Relaxed surfaces of Rh2InP (Pmmn)

Miller indices refer to the conventional cell with roughly a = 3.7 Å, b = 5.7 Å, c = 6.2 Å. A slab's termination, or an adsorbate's site, needn't be the most stable one. Unless it was free, the lattice is the bulk crystal's, which may come from another functional.

A (001) slab (4 In, 4 P and 8 Rh atoms), relaxed in r2SCAN:
16
Lattice="3.5472 0 0 0 5.6269 0 0 0 26.6437" pbc="T T F"
In 0.887 1.407 7.369
Rh 2.66 2.821 8.932
Rh 2.66 5.619 8.932
P 0.887 4.22 9.327
P 2.66 1.407 10.748
Rh 0.887 0.021 11.243
Rh 0.887 2.792 11.243
In 2.66 4.22 12.927
In 0.887 1.407 13.716
Rh 2.66 2.835 15.401
Rh 2.66 5.606 15.401
P 0.887 4.22 15.895
P 2.66 1.407 17.317
Rh 0.887 0.008 17.712
Rh 0.887 2.806 17.712
In 2.66 4.22 19.274
